Relaxed structures from a DFT study of these cases:
- tetrakis(dimethylamido)hafnium adsorbed on a full inhibitor layer of butylamine (bound by BuNH2 → C4H10N* + ½ H2; 6.1 per nm²) on bare W(110)
- the reaction Hf(NMe2)4 → C8H23HfN4* + H* (by C-H scission; Hf(NMe2)4 = tetrakis(dimethylamido)hafnium) at a full inhibitor layer of butylamine (bound by BuNH2 → C4H10N* + ½ H2; 6.1 per nm²) on bare W(110)
- the reaction [C4H10N]* + Hf(NMe2)4 → NMe2* + [C4H10N]Hf(NMe2)3 (Hf(NMe2)4 = tetrakis(dimethylamido)hafnium) at a full inhibitor layer of butylamine (bound by BuNH2 → C4H10N* + ½ H2; 6.1 per nm²) on bare W(110)
- the reaction Hf(NMe2)4 → Hf(NMe2)3* + NMe2* (Hf(NMe2)4 = tetrakis(dimethylamido)hafnium) at a full inhibitor layer of butylamine (bound by BuNH2 → C4H10N* + ½ H2; 6.1 per nm²) on bare W(110)
- tetrakis(dimethylamido)hafnium adsorbed on a full inhibitor layer of butylamine (bound by BuNH2 → C4H10N* + ½ H2; 6.1 per nm²), less one molecule per cell, on bare W(110)
- the reaction Hf(NMe2)4 → C8H23HfN4* + H* (by C-H scission; Hf(NMe2)4 = tetrakis(dimethylamido)hafnium) at a full inhibitor layer of butylamine (bound by BuNH2 → C4H10N* + ½ H2; 6.1 per nm²), less one molecule per cell, on bare W(110)
- the reaction Hf(NMe2)4 → Hf(NMe2)3* + NMe2* (Hf(NMe2)4 = tetrakis(dimethylamido)hafnium) at a full inhibitor layer of butylamine (bound by BuNH2 → C4H10N* + ½ H2; 6.1 per nm²), less one molecule per cell, on bare W(110)
- the reaction [C4H9N]H* + Hf(NMe2)4 → [C4H9N]Hf(NMe2)3* + HNMe2 (Hf(NMe2)4 = tetrakis(dimethylamido)hafnium) at a full inhibitor layer of butylamine (bound by BuNH2 → C4H10N* + ½ H2; 6.1 per nm²), less one molecule per cell, on bare W(110)

They can include metastable forms and reference structures, such as a clean host or a free molecule. Learned potentials proposed many of the starting structures, and made any amorphous part.

A slab (C40H104HfN12W84), relaxed in r2SCAN+rVV10 with the first 42 atoms held:
241
Lattice="12.9382 0 0 -5.9863 11.47 0 0 0 32.5" pbc="T T F"
W 3.862 0.273 6
W 11.586 0.819 6
W 6.373 1.365 6
W 1.159 1.912 6
W 8.883 2.458 6
W 3.669 3.004 6
W -1.545 3.55 6
W 6.179 4.096 6
W 0.965 4.643 6
W 8.69 5.189 6
W 3.476 5.735 6
W -1.738 6.281 6
W 5.986 6.827 6
W 0.772 7.374 6
W 8.497 7.92 6
W 3.283 8.466 6
W -1.931 9.012 6
W 5.793 9.558 6
W 0.579 10.104 6
W -4.635 10.651 6
W 3.09 11.197 6
W 0 0 8.235
W 7.724 0.546 8.235
W 2.51 1.092 8.235
W 10.235 1.639 8.235
W 5.021 2.185 8.235
W -0.193 2.731 8.235
W 7.531 3.277 8.235
W 2.317 3.823 8.235
W 10.042 4.37 8.235
W 4.828 4.916 8.235
W -0.386 5.462 8.235
W 7.338 6.008 8.235
W 2.124 6.554 8.235
W -3.09 7.101 8.235
W 4.635 7.647 8.235
W -0.579 8.193 8.235
W 7.145 8.739 8.235
W 1.931 9.285 8.235
W -3.283 9.832 8.235
W 4.441 10.378 8.235
W -0.772 10.924 8.235
W 0.768 7.368 10.447
W 3.855 0.258 10.459
W 11.587 0.823 10.475
W 6.374 1.369 10.471
W 1.167 1.924 10.46
W 8.886 2.46 10.489
W 3.684 3.027 10.462
W -1.549 3.54 10.463
W 6.186 4.113 10.481
W 0.974 4.638 10.479
W 8.689 5.189 10.481
W 3.481 5.74 10.496
W -1.743 6.272 10.483
W 5.989 6.837 10.503
W 8.494 7.913 10.492
W 3.283 8.467 10.475
W -1.94 9.006 10.49
W 5.788 9.539 10.457
W 0.567 10.102 10.466
W -4.645 10.633 10.469
W 3.097 11.208 10.459
W -0.358 5.434 12.548
W 1.881 9.285 12.537
W 0.031 0.028 12.557
W 2.542 1.056 12.557
W 5.029 2.228 12.58
W 7.634 0.558 12.669
W 10.288 1.599 12.67
W -0.146 2.698 12.72
W 7.599 3.235 12.659
W 2.353 3.854 12.71
W 10.07 4.325 12.693
W 4.867 4.86 12.696
W 7.337 6.074 12.691
W 2.117 6.528 12.689
W -3.071 7.012 12.672
W 4.582 7.767 12.683
W -0.585 8.201 12.684
W 7.118 8.732 12.72
W -3.321 9.889 12.692
W 4.399 10.404 12.677
W -0.812 10.887 12.7
N 6.369 0.084 14.416
N 10.139 0.246 14.397
N 1.162 3.149 14.412
N 8.913 3.612 14.428
N 6.145 5.38 14.406
N 3.258 7.204 14.378
N -1.722 7.489 14.402
N -4.539 9.238 14.408
H 9.202 0.016 14.722
H 6.455 4.469 14.743
H 5.557 1.998 14.772
H 1.483 2.254 14.782
H 9.148 2.686 14.782
H 3.554 6.343 14.832
H -1.446 6.574 14.756
H -4.232 8.345 14.79
H 2.35 9.007 14.974
H 0.639 10.727 14.953
H 0.484 4.954 15.21
H -5.344 11.008 15.18
H 11.907 0.847 15.328
H 8.632 5.509 15.269
H 5.487 7.153 15.319
H -2.208 9.33 15.281
C 5.909 1.115 15.352
C 2.844 8.13 15.438
C -4.804 10.126 15.546
C 11.011 0.273 15.581
C 0.883 3.997 15.576
C 9.019 4.533 15.579
C 5.925 6.195 15.613
C -1.717 8.397 15.564
H 4.015 0.199 15.656
H 10.082 4.696 15.819
H -0.681 8.675 15.812
H 5.332 10.719 15.816
H 6.75 1.517 15.939
H 0.973 7.216 15.944
H -1.045 3.2 16.03
H 3.731 8.537 15.95
H -3.858 10.511 15.954
H 1.824 4.235 16.097
H 6.892 6.441 16.069
H 4.088 5.216 16.201
C 4.787 0.678 16.272
H 3.853 2.598 16.256
H 6.369 9.14 16.259
H 8.3 0.148 16.484
C -0.09 3.351 16.549
C 1.909 7.481 16.451
H 10.059 1.904 16.595
H 7.264 3.834 16.617
C 5.062 5.471 16.64
H -3.378 7.455 16.555
C 7.345 9.446 16.656
C 10.322 0.863 16.798
H 0.278 2.353 16.823
C 8.316 4.037 16.835
H 2.352 6.534 16.782
C -2.362 7.789 16.797
H 5.515 4.501 16.868
C 4.195 1.872 17.006
H 7.847 8.517 16.951
H -0.835 11.395 16.987
H 8.739 3.075 17.137
H -1.818 6.878 17.082
C 9.099 0.063 17.231
H 3.391 10.475 17.246
H 2.23 1.043 17.364
H 1.093 9.255 17.369
H -0.649 5.176 17.525
H 11.035 0.89 17.628
H 4.984 2.376 17.579
H 6.89 11.342 17.567
H 7.937 5.951 17.742
C 1.639 8.352 17.672
H -2.911 9.673 17.665
C -0.285 4.182 17.809
H 4.381 7.191 17.751
C 3.045 1.505 17.928
C 4.867 6.229 17.946
C 7.174 10.332 17.885
C 8.437 5.013 18
C -2.383 8.763 17.966
H 9.491 5.272 18.145
H 2.593 8.704 18.082
H -1.358 9.079 18.184
H 0.689 4.348 18.286
H 2.643 2.387 18.434
H 10.707 3.405 18.37
H 5.845 6.469 18.378
H -0.075 7.234 18.405
H 5.166 9.687 18.381
H -4.799 10.442 18.39
H 3.069 5.167 18.533
C 8.546 0.46 18.591
H 8.159 1.482 18.586
H 3.357 0.795 18.701
C -1.243 3.551 18.81
C 0.877 7.623 18.771
C 4.049 5.423 18.947
C 6.142 9.791 18.864
H 1.741 11.273 18.892
H -4.048 7.87 19.033
H -0.882 2.57 19.129
H 1.455 6.775 19.143
H 6.827 4.139 19.165
H 4.548 4.48 19.19
C -3.02 8.193 19.224
H 6.43 8.803 19.233
C 7.864 4.463 19.298
H 9.323 0.404 19.36
H -0.543 10.831 19.512
H 8.436 3.598 19.644
H -2.467 7.319 19.585
H 0.666 8.282 19.617
H 5.248 1.788 19.729
H -1.36 4.17 19.703
H 6.02 10.447 19.729
H 3.889 5.968 19.88
H -3.048 8.932 20.029
H 7.88 5.212 20.094
H 1.11 2.113 20.184
H 1.414 0.383 20.374
C -0.555 10.771 20.614
C 5.198 1.669 20.822
C 1 1.268 20.879
H -0.975 9.798 20.881
H 0.496 10.789 20.947
H -0.079 1.088 21.013
N 4.661 0.376 21.195
H 6.22 1.817 21.207
H 4.572 2.479 21.21
H 8.047 8.428 21.505
H 7.348 9.993 21.948
N 1.667 1.509 22.141
H 1.305 3.59 22.191
H -2.502 7.946 22.244
C 8.022 9.203 22.285
Hf 3.128 0.161 22.539
N -3.602 9.738 22.553
C 1.17 2.687 22.808
H 0.094 2.607 23.026
C -2.676 8.719 23.008
H 7.581 8.745 23.183
H -1.701 9.161 23.254
H 5.238 2.033 23.718
H 1.696 2.837 23.753
H -3.038 8.214 23.916
N 3.84 0.614 24.388
C 4.912 1.552 24.644
H 5.79 1.058 25.088
H 4.598 2.345 25.34
H -3.38 10.708 25.386
C -2.586 11.428 25.602
H -1.764 10.884 26.093
H 3.008 0.68 26.333
